Relaxed structures: Pa-3 CoS2(100) on P4/mmm TiAl(110)

1 cell of CoS2(100) on 2 of TiAl(110), with [001] along [1-1-1]; the film is strained by +4.3% and +2.0% in the plane and −3.5% along its normal. The learned potential PET-MAD placed the film on the substrate, for up to three pairs of terminations. DFT then relaxed up to 6 Å on each side of the interface, with the rest of the substrate held and the rest of the film rigid, and the same atoms of each slab alone.

The interface (12 Al, 10 Co, 20 S and 12 Ti atoms), relaxed in r2SCAN+rVV10:
54
Lattice="3.9686 4.0613 0 -3.9686 4.0613 0 0 0 38.4" pbc="T T F"
Al -0.003 2.028 7.496
Ti -1.988 4.061 7.495
Ti 1.981 4.061 7.495
Al -0.003 6.089 7.496
Al -1.984 6.09 9.428
Al 1.984 6.09 9.428
Ti 0.001 4.059 9.464
Ti 0.001 8.121 9.464
Al -0.001 2.03 11.428
Ti -1.985 4.061 11.432
Ti 1.984 4.061 11.432
Al -0.001 6.091 11.428
Ti 0.014 0.033 13.371
Al -1.972 2.052 13.437
Al 2.005 2.052 13.441
Ti 0.016 4.072 13.371
Al 0.052 2.061 15.438
Ti -1.949 4.089 15.382
Ti 2.025 4.123 15.405
Al 0.036 6.14 15.4
Al -1.925 2.132 17.21
Al 2.063 2.127 17.223
Ti 0.131 3.981 17.824
Ti -0.126 0.173 17.853
S -1.981 4.638 18.919
S 0.469 6.152 18.899
Co -1.475 2.542 19.698
Co 2.401 2.631 19.711
S 0.454 3.481 20.171
S 3.3 4.618 20.171
S -2.398 2.628 21.737
S -1.512 5.779 21.746
Co 0.447 0.562 22.307
Co 0.443 4.631 22.305
S -0.675 2.604 22.935
S 2.439 3.477 22.939
S -2.644 4.638 24.449
S 0.454 5.529 24.449
Co -1.53 2.607 25.032
Co 2.438 2.607 25.032
S -0.417 0.577 25.615
S 0.454 3.747 25.615
S -2.401 2.607 27.106
S -1.531 5.778 27.106
Co 0.454 0.577 27.689
Co 0.454 4.638 27.689
S -0.66 2.607 28.271
S 2.438 3.498 28.271
S -2.644 4.638 29.763
S 0.454 5.529 29.763
Co -1.53 2.607 30.345
Co 2.438 2.607 30.345
S -0.417 0.577 30.928
S 0.454 3.747 30.928

The strained slab of Pa-3 CoS2(100) alone (10 Co and 20 S atoms), relaxed in r2SCAN+rVV10:
30
Lattice="3.9686 4.0613 0 -3.9686 4.0613 0 0 0 25.6" pbc="T T F"
S -2.474 4.776 6.769
S 0.576 5.722 6.772
Co 2.568 2.651 7.462
Co -1.5 2.761 7.463
S -0.308 0.689 7.866
S 0.547 3.883 7.863
S -2.326 2.721 9.544
S -1.447 5.88 9.542
Co 0.523 0.675 10.105
Co 0.53 4.735 10.105
S -0.59 2.701 10.695
S 2.51 3.585 10.694
S -2.563 4.741 12.217
S 0.536 5.631 12.217
Co -1.449 2.71 12.8
Co 2.52 2.71 12.8
S -0.335 0.679 13.383
S 0.536 3.85 13.383
S -2.319 2.71 14.874
S -1.449 5.88 14.874
Co 0.536 0.679 15.457
Co 0.536 4.741 15.457
S -0.578 2.71 16.039
S 2.52 3.601 16.039
S -2.563 4.741 17.531
S 0.536 5.631 17.531
Co -1.449 2.71 18.113
Co 2.52 2.71 18.113
S -0.335 0.679 18.696
S 0.536 3.85 18.696
